Relaxed structures from a DFT study of an O vacancy near the interface of Al2O3 on cation-terminated In0.5Ga0.5As(001)

They can include metastable forms and reference structures, such as a clean host or a free molecule. Learned potentials proposed many of the starting structures, and made any amorphous part.

A reaction's end (Al58As48Ga28H3In28O97, charge +1), relaxed in r2SCAN:
262
Lattice="11.849 0 0 0 11.7451 0 0.4268 0.5867 31.418" pbc="T T T"
In 6.551 5.618 0.043
In 0.494 0.08 0.115
Ga 9.093 3.099 0.087
O 7.922 10.615 0.126
Ga 2.687 3.299 0.248
In 11.449 6.602 0.312
In 6.159 0.063 0.444
Ga 2.941 9.171 0.897
Ga 9.001 9.279 0.858
As 4.395 4.747 1.519
As 7.658 1.812 1.669
As 10.261 4.694 1.655
As 1.705 1.68 1.843
As 7.554 7.481 1.753
As 1.566 7.478 1.859
As 10.565 10.781 1.912
As 4.457 10.649 2.018
In 0.069 3.235 3.135
In 5.942 3.288 3.092
Ga 9.042 0.385 3.246
Ga 3.128 6.095 3.211
Ga 8.907 6.085 3.25
In 6.031 8.984 3.304
Ga 3.039 0.368 3.412
In 0.106 9.128 3.353
As 7.659 10.568 4.647
As 4.482 1.828 4.736
As 10.331 1.866 4.73
As 1.707 4.656 4.651
As 7.539 4.658 4.703
As 4.358 7.618 4.745
As 10.311 7.589 4.693
As 1.71 10.579 4.809
In 0.119 6.156 6.136
In 6.063 0.285 6.155
In 11.916 0.347 6.184
Ga 3.062 3.25 6.179
Ga 8.947 3.268 6.197
In 6.005 6.174 6.19
Ga 3.052 9.115 6.245
Ga 8.982 9.105 6.155
As 10.339 4.731 7.639
As 7.602 7.672 7.644
As 10.325 10.59 7.629
As 1.689 1.8 7.653
As 7.615 1.781 7.658
As 4.405 4.716 7.658
As 1.667 7.64 7.657
As 4.434 10.605 7.653
Ga 3.054 0.328 9.111
Ga 8.98 0.316 9.111
In 6.026 3.27 9.122
In 11.927 3.26 9.125
Ga 3.049 6.188 9.104
Ga 8.991 6.214 9.102
In 6.009 9.14 9.133
In 11.908 9.123 9.108
As 4.428 1.802 10.577
As 10.339 1.779 10.598
As 1.662 4.77 10.577
As 7.623 4.768 10.586
As 4.412 7.639 10.578
As 10.328 7.666 10.613
As 1.656 10.604 10.561
As 7.608 10.618 10.587
Ga 3.057 3.308 11.981
Ga 8.996 3.298 12.04
Ga 2.999 9.098 11.984
In 11.914 0.293 12.084
In 6.06 0.385 12.064
In 11.952 6.229 12.103
In 6.065 6.26 12.09
Ga 8.933 9.133 12.052
As 1.702 1.848 13.429
As 4.408 10.556 13.366
As 7.639 1.884 13.546
As 4.409 4.777 13.474
As 10.267 10.57 13.544
As 10.353 4.747 13.557
As 1.662 7.736 13.599
As 7.614 7.741 13.628
Ga 3.058 0.284 14.737
Ga 8.966 0.359 14.996
In 11.984 3.259 14.977
In 5.984 3.351 14.977
Ga 3.112 6.256 14.971
In 5.916 9.249 15.024
Ga 8.996 6.205 15.051
In 11.756 9.073 15.092
As 4.494 1.598 16.244
As 1.56 10.782 16.239
As 10.445 1.724 16.445
As 1.82 4.709 16.398
As 7.556 4.808 16.5
As 7.41 10.874 16.498
As 4.486 7.652 16.562
As 10.289 7.582 16.73
Ga 2.715 9.061 17.461
Ga 3.087 2.962 17.601
Ga 9.075 3.291 17.718
Ga 8.396 9.037 17.764
In 6.761 6.93 17.911
In 0.411 0.586 18.048
In 0.354 6.087 18.038
O 1.446 7.876 18.2
In 6.127 0.925 18.254
O 1.665 2.207 18.636
O 8.054 2.014 18.67
H 9.961 4.157 18.69
O 4.448 3.269 18.875
O 2.557 9.988 19.143
H 5.391 9.307 19.215
O 8.493 10.196 19.354
O 4.216 0.667 19.543
O 3.545 5.848 19.59
Al 4.896 4.795 19.675
Al 1.148 8.703 19.71
O 0.746 4.771 19.763
O 6.228 6.01 19.775
O 11.343 9.393 19.877
O 5.466 9.973 19.918
O 11.526 11.857 19.956
Al 1.239 3.108 20.076
Al 10.111 10.705 20.138
Al 3.75 10.825 20.125
Al 8.26 1.743 20.395
Al 4.459 2.207 20.533
O 6.524 1.41 20.614
O 11.909 7.193 20.56
Al 7.212 9.94 20.632
O 11.54 2.595 20.808
O 5.416 3.761 21.045
Al 3.197 6.758 20.971
O 2.369 8.28 20.979
O 9.409 0.551 21.099
O 2.763 3.088 21.103
Al 0.477 5.674 21.233
O 8.651 3.269 21.328
O 7.238 8.289 21.343
Al 6.27 6.777 21.383
Al 10.957 8.456 21.431
Al 11.455 0.917 21.63
O 9.531 9.703 21.576
O 3.115 10.667 21.82
Al 10.382 3.385 21.919
Al 6.949 3.79 21.934
O 2.125 5.708 22.028
O 4.614 6.916 22.009
O 7.207 11.088 21.968
O 4.421 1.172 22.102
O 10.993 5.014 22.222
O 1.3 1.023 22.329
Al 6.139 0.782 22.373
O 7.014 5.51 22.395
O 9.898 7.433 22.503
O 0.368 9.086 22.544
Al 2.186 9.233 22.492
Al 2.862 4.112 22.558
Al 8.499 8.532 22.676
Al 2.933 0.455 22.769
Al 9.063 11.279 22.779
O 6.729 2.462 23.041
O 10.944 11.438 22.953
O 10.977 2.312 23.205
O 4.201 4.691 23.539
Al 10.284 6.069 23.543
O 1.483 3.756 23.645
Al 3.829 6.542 23.743
O 2.928 8.097 23.666
O 8.859 0.993 23.846
Al 1.028 2.034 23.807
O 8.701 9.879 23.862
Al 11.858 10.25 23.864
O 7.607 7.659 23.964
Al 7.258 5.97 24.112
O 1.818 10.315 24.13
O 2.8 1.359 24.305
O 8.962 5.157 24.251
O 6.195 12.11 24.258
Al 7.363 1.661 24.453
O 11.764 6.384 24.477
O 5.289 6.706 24.737
Al 1.145 5.12 24.792
Al 10.271 1.605 24.876
Al 2.434 8.964 25.138
O 12.062 1.344 25.19
Al 4.988 4.668 25.211
O 6.77 4.661 25.181
O 2.691 5.83 25.199
Al 8.193 8.889 25.232
O 11.07 9.548 25.272
O 6.364 9.496 25.415
O 9.514 7.535 25.606
Al 8.54 4.069 25.698
O 10.257 3.305 25.769
Al 11.426 7.773 25.776
Al 6.068 11.196 25.785
Al 3.692 1.459 25.854
O 7.874 2.417 25.904
O 4.586 3.037 25.921
Al 5.419 8.098 25.902
O 1.283 8.267 26.248
O 3.76 8.679 26.247
O 9.74 12.185 26.246
O 1.032 4.271 26.336
O 4.559 11.778 26.44
Al 10.294 10.472 26.736
Al 0.733 0.999 26.82
O 8.607 9.654 26.791
O 4.528 5.341 26.911
Al 2.636 5.044 27.043
O 2.385 1.459 27.083
Al 11.408 3.618 27.112
O 11.165 6.514 27.088
Al 9.401 6.596 27.098
O 6.586 7.412 27.085
O 12.099 11.136 27.101
O 8.694 5.003 27.228
O 6.934 12.002 27.154
Al 8.445 1.23 27.332
Al 2.629 8.041 27.639
Al 4.862 3.631 27.718
O 11.539 2.006 27.855
O 1.936 6.394 27.988
Al 7.636 8.778 28.109
O 3.114 3.752 28.207
Al 5.594 6.303 28.159
O 10.852 9.379 28.218
Al 5.446 12.057 28.337
O 4.921 2.038 28.4
O 8.631 2.63 28.446
O 6.235 4.593 28.489
Al 12.13 6.148 28.492
O 8.878 7.406 28.511
O 4.176 7.511 28.467
O 6.067 9.659 28.467
Al 0.395 10.338 28.639
Al 3.088 1.896 28.733
Al 7.969 4.194 28.72
O 11.747 4.437 28.703
O 1.993 9.47 28.715
O 9.272 12.024 28.797
O 3.734 11.847 29.099
Al 10.66 1.275 29.254
Al 10.017 8.428 29.493
Al 5.208 8.53 29.476
O 8.466 9.469 29.56
O 11.459 7.142 29.711
O 6.233 7.097 29.751
Al 3.053 10.441 29.783
Al 8.112 11.139 29.793
O 11.795 11.676 29.757
O 6.549 11.997 29.809
O 1.719 2.064 29.89
Al 0.647 3.476 30.033
O 8.33 4.716 30.422
O 10.888 2.606 30.543
O 4.203 9.358 30.62
H 4.137 3.221 30.684
O 1.507 4.605 31.049
O 10.495 8.806 31.197
O 2.179 10.772 31.265

A reaction's end (Al58As48Ga28H3In28O97, charge +1), relaxed in r2SCAN:
262
Lattice="11.849 0 0 0 11.7451 0 0.4268 0.5867 31.418" pbc="T T T"
In 6.548 5.624 0.043
In 0.495 0.084 0.119
Ga 9.089 3.105 0.087
O 7.928 10.624 0.129
Ga 2.683 3.303 0.244
In 11.446 6.604 0.31
In 6.158 0.064 0.447
Ga 2.939 9.171 0.897
Ga 9.002 9.283 0.864
As 4.394 4.748 1.515
As 7.657 1.815 1.668
As 10.26 4.696 1.653
As 1.705 1.684 1.841
As 7.554 7.484 1.753
As 1.565 7.478 1.857
As 10.568 10.783 1.915
As 4.455 10.647 2.016
In 0.068 3.237 3.137
In 5.941 3.289 3.092
Ga 9.042 0.387 3.247
Ga 3.128 6.095 3.21
Ga 8.906 6.087 3.25
In 6.031 8.985 3.307
Ga 3.038 0.369 3.41
In 0.108 9.127 3.356
As 1.708 4.656 4.65
As 7.66 10.568 4.647
As 4.483 1.826 4.735
As 10.332 1.866 4.73
As 7.539 4.658 4.702
As 4.358 7.617 4.743
As 10.312 7.587 4.693
As 1.713 10.578 4.809
In 0.12 6.154 6.139
In 6.063 0.284 6.157
In 11.918 0.346 6.185
Ga 3.063 3.249 6.18
Ga 8.948 3.267 6.198
In 6.006 6.173 6.191
Ga 3.054 9.114 6.245
Ga 8.983 9.104 6.156
As 10.342 4.727 7.64
As 7.604 7.669 7.644
As 10.328 10.588 7.629
As 1.691 1.798 7.653
As 7.617 1.779 7.658
As 4.406 4.715 7.657
As 1.67 7.639 7.657
As 4.438 10.601 7.654
Ga 3.057 0.324 9.111
Ga 8.983 0.315 9.112
In 6.027 3.268 9.122
In 11.929 3.256 9.128
Ga 3.051 6.185 9.106
Ga 8.993 6.21 9.104
In 6.013 9.136 9.137
In 11.912 9.122 9.109
As 4.43 1.797 10.574
As 10.342 1.776 10.601
As 1.664 4.766 10.576
As 7.626 4.763 10.587
As 4.417 7.632 10.581
As 10.333 7.662 10.61
As 1.659 10.602 10.562
As 7.614 10.615 10.588
Ga 3.059 3.301 11.979
Ga 8.995 3.293 12.045
Ga 3.005 9.096 11.983
In 11.918 0.291 12.089
In 6.065 0.384 12.062
In 6.067 6.249 12.097
In 11.952 6.223 12.104
Ga 8.942 9.129 12.053
As 1.702 1.85 13.432
As 4.411 10.56 13.363
As 4.419 4.752 13.475
As 10.276 10.563 13.549
As 7.644 1.874 13.552
As 10.349 4.746 13.559
As 1.667 7.728 13.591
As 7.622 7.737 13.624
Ga 3.07 0.294 14.739
Ga 8.975 0.351 15.004
In 5.988 3.328 14.997
In 11.977 3.257 14.98
Ga 3.117 6.239 14.952
In 5.93 9.255 15.01
Ga 8.995 6.202 15.061
In 11.775 9.069 15.096
As 1.587 10.771 16.234
As 4.507 1.569 16.268
As 1.807 4.72 16.392
As 10.449 1.717 16.452
As 7.549 4.808 16.508
As 4.486 7.645 16.517
As 7.412 10.87 16.508
As 10.297 7.591 16.735
Ga 2.778 9.079 17.475
Ga 3.061 2.95 17.568
Ga 9.062 3.277 17.724
Ga 8.396 9.039 17.767
In 6.71 6.956 17.873
In 0.427 0.563 18.04
In 0.37 6.122 18.051
O 1.487 7.892 18.199
In 6.074 0.802 18.336
O 1.645 2.208 18.621
O 8.052 1.996 18.665
H 9.946 4.144 18.701
O 4.381 3.286 18.863
O 2.57 10.016 19.145
O 8.502 10.199 19.392
O 4.145 0.717 19.541
Al 4.894 4.78 19.64
O 3.565 5.859 19.611
Al 1.208 8.777 19.679
O 0.752 4.766 19.756
O 6.236 5.991 19.764
O 11.383 9.394 19.876
O 5.479 10.135 19.939
O 11.539 11.851 19.956
Al 1.222 3.103 20.058
Al 3.85 10.798 20.115
Al 10.134 10.692 20.152
Al 8.297 1.719 20.376
H 7.906 7.955 20.416
Al 4.356 2.229 20.519
O 11.905 7.167 20.542
Al 7.077 10.165 20.539
O 6.603 1.261 20.611
O 11.535 2.587 20.804
O 5.447 3.713 20.99
Al 3.183 6.779 20.971
O 2.358 8.296 20.985
O 9.437 0.536 21.116
O 2.741 3.103 21.109
Al 0.477 5.661 21.224
O 7.344 8.217 21.173
O 8.657 3.251 21.321
Al 6.201 6.688 21.377
Al 11.021 8.443 21.425
Al 11.469 0.908 21.626
O 9.6 9.675 21.591
O 3.125 10.675 21.825
Al 10.385 3.371 21.918
Al 6.958 3.759 21.916
O 2.121 5.719 22.031
O 4.604 6.947 22.02
O 4.434 1.195 22.091
O 7.267 11.03 22.059
O 10.998 4.999 22.22
O 1.308 1.033 22.324
Al 6.146 0.756 22.366
O 7 5.485 22.387
O 9.923 7.416 22.486
Al 2.203 9.256 22.497
Al 2.849 4.127 22.564
O 0.387 9.079 22.568
Al 2.947 0.464 22.75
Al 8.608 8.588 22.701
Al 9.082 11.299 22.798
O 6.729 2.445 23.026
O 10.961 11.445 22.97
O 10.984 2.316 23.21
O 4.203 4.705 23.529
Al 10.293 6.052 23.531
O 1.483 3.761 23.653
O 2.932 8.112 23.674
Al 1.036 2.032 23.807
Al 3.818 6.555 23.764
O 8.864 1.009 23.854
O 7.586 7.701 23.858
O 8.77 9.894 23.901
Al 11.865 10.248 23.878
Al 7.253 5.999 24.098
O 8.952 5.175 24.239
O 1.816 10.327 24.15
O 2.807 1.361 24.297
O 6.192 12.111 24.262
Al 7.359 1.664 24.45
O 11.755 6.383 24.482
O 5.301 6.727 24.728
Al 1.142 5.124 24.796
Al 10.278 1.615 24.879
Al 2.43 8.976 25.145
O 12.068 1.359 25.198
Al 4.992 4.66 25.204
O 6.77 4.679 25.165
O 2.689 5.837 25.194
Al 8.178 8.899 25.233
O 11.074 9.539 25.285
O 6.367 9.497 25.405
O 9.469 7.532 25.589
Al 8.531 4.079 25.69
Al 3.693 1.455 25.848
O 10.251 3.319 25.766
Al 11.422 7.776 25.774
Al 6.068 11.199 25.787
O 7.863 2.428 25.9
O 4.592 3.034 25.913
Al 5.41 8.108 25.91
O 1.283 8.261 26.249
O 9.741 12.193 26.247
O 1.03 4.281 26.34
O 3.757 8.688 26.254
O 4.557 11.774 26.442
Al 10.29 10.477 26.74
Al 0.737 1.002 26.823
O 8.601 9.659 26.792
O 4.528 5.342 26.898
Al 2.635 5.048 27.047
O 2.389 1.463 27.081
Al 11.404 3.621 27.111
O 11.145 6.532 27.084
Al 9.379 6.606 27.093
O 6.588 7.414 27.076
O 12.098 11.14 27.102
O 8.682 5.01 27.222
O 6.934 12.006 27.153
Al 8.443 1.238 27.33
Al 2.623 8.042 27.641
Al 4.864 3.631 27.712
O 11.538 2.01 27.854
O 1.927 6.396 27.988
Al 7.632 8.786 28.112
O 3.118 3.756 28.203
Al 5.595 6.304 28.154
O 10.845 9.388 28.222
Al 5.446 12.057 28.339
O 4.922 2.039 28.398
O 8.627 2.637 28.44
O 6.231 4.596 28.484
Al 12.117 6.155 28.485
O 8.871 7.414 28.511
O 4.174 7.505 28.461
O 6.054 9.658 28.453
Al 0.392 10.342 28.641
Al 3.089 1.899 28.733
Al 7.966 4.199 28.718
O 11.736 4.444 28.699
O 1.99 9.472 28.714
O 9.273 12.032 28.797
O 3.732 11.85 29.1
Al 10.663 1.278 29.255
Al 10.011 8.434 29.495
Al 5.202 8.529 29.47
O 8.458 9.476 29.562
O 6.233 7.101 29.744
O 11.451 7.148 29.708
Al 3.051 10.444 29.783
Al 8.117 11.148 29.798
O 11.796 11.681 29.758
O 6.548 11.994 29.81
O 1.715 2.07 29.884
Al 0.642 3.482 30.03
O 8.326 4.721 30.418
O 10.885 2.611 30.54
O 4.2 9.358 30.615
H 4.13 3.225 30.677
O 1.504 4.611 31.042
O 10.492 8.812 31.196
O 2.178 10.774 31.265

A reaction's end (Al58As48Ga28H3In28O97, charge +1), relaxed in r2SCAN:
262
Lattice="11.849 0 0 0 11.7451 0 0.4268 0.5867 31.418" pbc="T T T"
In 6.538 5.643 0.021
In 0.486 0.107 0.073
Ga 9.106 3.138 0.106
O 7.916 10.613 0.141
Ga 2.684 3.325 0.25
In 11.446 6.609 0.282
In 6.156 0.064 0.465
Ga 2.929 9.165 0.861
Ga 9.003 9.284 0.867
As 4.401 4.757 1.52
As 7.665 1.82 1.666
As 10.272 4.716 1.665
As 7.552 7.481 1.749
As 1.701 1.679 1.828
As 1.564 7.473 1.84
As 10.574 10.79 1.899
As 4.439 10.634 2.004
In 0.069 3.228 3.128
In 5.943 3.285 3.084
Ga 9.042 0.379 3.235
Ga 3.124 6.094 3.201
Ga 8.901 6.086 3.248
In 6.019 8.975 3.291
In 0.107 9.124 3.332
Ga 3.028 0.359 3.397
As 1.708 4.647 4.642
As 7.655 10.554 4.632
As 4.479 1.814 4.72
As 10.329 1.855 4.724
As 7.539 4.647 4.701
As 4.355 7.607 4.742
As 10.313 7.585 4.682
As 1.708 10.565 4.802
In 6.055 0.264 6.136
In 0.114 6.141 6.123
Ga 8.977 9.088 6.139
In 11.91 0.328 6.173
Ga 3.058 3.232 6.164
Ga 8.941 3.247 6.191
In 5.998 6.156 6.183
Ga 3.049 9.099 6.237
As 7.607 1.748 7.65
As 1.688 1.776 7.641
As 4.4 4.691 7.649
As 10.34 4.707 7.628
As 1.666 7.618 7.649
As 7.603 7.65 7.635
As 4.436 10.584 7.646
As 10.321 10.564 7.619
Ga 3.05 0.301 9.097
Ga 8.974 0.279 9.099
In 6.007 3.227 9.109
In 11.924 3.232 9.111
Ga 3.041 6.157 9.093
Ga 8.986 6.18 9.086
In 6.009 9.113 9.123
In 11.903 9.095 9.095
As 1.649 10.579 10.549
As 10.335 1.741 10.58
As 4.407 1.769 10.582
As 1.661 4.733 10.571
As 7.621 4.716 10.561
As 4.412 7.605 10.563
As 10.338 7.618 10.597
As 7.612 10.577 10.591
Ga 8.987 3.246 12.018
Ga 3.031 3.266 11.995
Ga 2.994 9.065 11.957
Ga 8.948 9.072 12.035
In 11.918 0.277 12.073
In 6.055 0.353 12.05
In 6.048 6.188 12.057
In 11.946 6.176 12.101
As 4.392 10.529 13.34
As 1.647 1.851 13.472
As 7.623 1.861 13.543
As 4.408 4.716 13.479
As 10.353 4.667 13.547
As 10.288 10.521 13.516
As 7.646 7.62 13.586
As 1.681 7.676 13.574
Ga 3.052 0.283 14.706
Ga 8.969 0.311 14.932
In 5.911 9.11 14.886
In 6.004 3.347 15.021
Ga 3.091 6.172 14.967
In 11.917 3.232 15.091
Ga 8.993 6.066 15.057
In 11.805 9.033 15.051
As 4.475 1.579 16.228
As 1.607 10.734 16.196
As 7.392 10.742 16.334
As 10.344 1.632 16.519
As 1.763 4.73 16.474
As 4.546 7.555 16.489
As 7.595 4.713 16.626
As 10.397 7.435 16.663
Ga 2.909 9.08 17.377
Ga 8.735 9.053 17.427
Ga 3.057 2.938 17.603
In 0.413 0.506 17.997
Ga 8.872 2.944 17.99
In 6.74 6.901 17.951
In 6.052 0.63 18.136
O 1.537 8.02 18.132
In 0.535 6.187 18.308
O 1.659 2.101 18.589
O 7.854 1.565 18.892
O 4.37 3.308 18.91
H 9.664 3.768 19.044
O 2.787 10.076 19.064
O 8.73 10.07 19.102
O 3.411 6.023 19.487
O 4.427 0.684 19.584
Al 1.376 9.017 19.556
Al 7.184 9.347 19.632
Al 4.642 4.847 19.683
O 0.772 4.598 19.763
O 6.135 5.859 19.757
O 11.511 9.306 19.817
O 5.643 10.069 19.777
O 11.681 11.726 19.936
Al 1.199 2.935 20.069
Al 10.213 10.603 20.117
Al 4.038 10.783 20.124
O 11.816 6.918 20.452
Al 4.419 2.252 20.558
Al 8.03 1.463 20.712
O 11.502 2.472 20.803
O 6.306 2.201 20.898
O 2.283 8.323 20.919
Al 3.115 6.81 20.967
O 9.58 0.445 21.069
O 2.663 2.928 21.077
Al 0.497 5.481 21.243
O 4.823 4.082 21.319
O 7.06 8.284 21.259
Al 11.069 8.301 21.308
Al 6.138 6.549 21.369
O 9.598 9.456 21.366
O 8.602 3.071 21.496
Al 11.472 0.813 21.596
H 6.391 8.814 21.74
O 3.219 10.615 21.788
Al 10.336 3.255 21.929
Al 6.77 3.666 21.911
O 7.364 11.908 21.909
O 2.161 5.657 21.974
O 4.564 6.958 21.98
O 4.335 1.197 22.155
O 10.995 4.878 22.228
O 1.284 0.918 22.368
Al 3.117 4.09 22.414
O 6.989 5.421 22.38
O 9.977 7.352 22.478
O 0.363 9.043 22.506
Al 2.182 9.242 22.451
Al 6.011 1.08 22.611
Al 8.679 8.558 22.599
Al 9.006 11.526 22.805
Al 2.905 12.1 22.81
O 10.887 11.417 22.974
O 11.047 2.307 23.246
O 6.541 2.689 23.361
Al 10.33 5.979 23.501
O 1.651 3.74 23.59
O 2.909 8.099 23.622
O 4.213 4.752 23.68
O 8.622 9.984 23.687
Al 1.075 2.051 23.782
Al 3.833 6.56 23.836
O 7.659 7.714 23.802
Al 11.835 10.222 23.805
O 8.868 1.184 23.938
O 1.815 10.331 24.048
Al 7.275 6.019 24.08
O 8.967 5.196 24.257
O 2.828 1.271 24.35
O 11.79 6.34 24.445
O 6.208 12.191 24.369
Al 7.357 1.773 24.609
Al 1.226 5.093 24.725
O 5.356 6.854 24.682
Al 10.344 1.689 24.908
Al 2.427 8.985 25.085
Al 8.2 8.957 25.132
O 12.123 1.435 25.225
Al 5.073 4.566 25.23
O 6.82 4.774 25.247
O 2.671 5.941 25.235
O 11.046 9.554 25.225
O 6.392 9.544 25.373
O 9.488 7.576 25.564
Al 8.565 4.142 25.719
Al 11.431 7.767 25.709
O 10.275 3.368 25.775
Al 3.712 1.426 25.886
Al 5.428 8.165 25.897
Al 6.105 11.221 25.859
O 4.666 2.974 25.959
O 7.865 2.519 26.064
O 1.273 8.31 26.2
O 3.757 8.751 26.196
O 9.771 0.498 26.26
O 1.081 4.289 26.302
O 4.591 11.77 26.533
O 8.614 9.715 26.711
Al 10.316 10.511 26.707
Al 0.764 1.039 26.841
O 4.569 5.332 26.866
Al 2.657 5.095 27.024
O 2.419 1.474 27.125
Al 11.457 3.664 27.092
Al 9.4 6.65 27.067
O 11.165 6.561 27.051
O 6.613 7.461 27.059
O 12.118 11.165 27.061
O 6.97 12.054 27.199
O 8.745 5.04 27.26
Al 8.487 1.271 27.373
Al 2.626 8.089 27.588
Al 4.892 3.641 27.738
O 11.569 2.062 27.859
O 1.945 6.446 27.969
Al 5.636 6.317 28.107
Al 7.652 8.834 28.051
O 3.143 3.799 28.202
O 10.842 9.444 28.21
O 4.199 7.54 28.375
O 6.062 9.694 28.414
Al 5.444 12.083 28.368
O 4.943 2.071 28.469
O 8.816 2.658 28.535
O 6.292 4.601 28.464
Al 12.136 6.204 28.454
O 8.885 7.465 28.474
Al 12.235 10.406 28.624
Al 8.036 4.212 28.731
O 11.784 4.49 28.683
O 1.984 9.513 28.677
Al 3.108 1.939 28.764
O 9.27 12.041 28.811
O 3.736 11.886 29.145
Al 10.594 1.403 29.234
Al 5.207 8.549 29.419
Al 10.013 8.474 29.472
O 8.451 9.502 29.529
O 6.214 7.106 29.723
O 11.456 7.184 29.682
O 11.778 11.765 29.719
Al 3.042 10.459 29.763
Al 8.116 11.163 29.805
O 6.549 12.007 29.834
O 1.739 2.126 29.91
Al 0.661 3.534 30.031
O 8.341 4.75 30.436
O 10.91 2.677 30.566
O 4.192 9.357 30.577
H 4.14 3.259 30.688
O 1.512 4.658 31.063
O 10.479 8.819 31.185
O 2.151 10.766 31.243
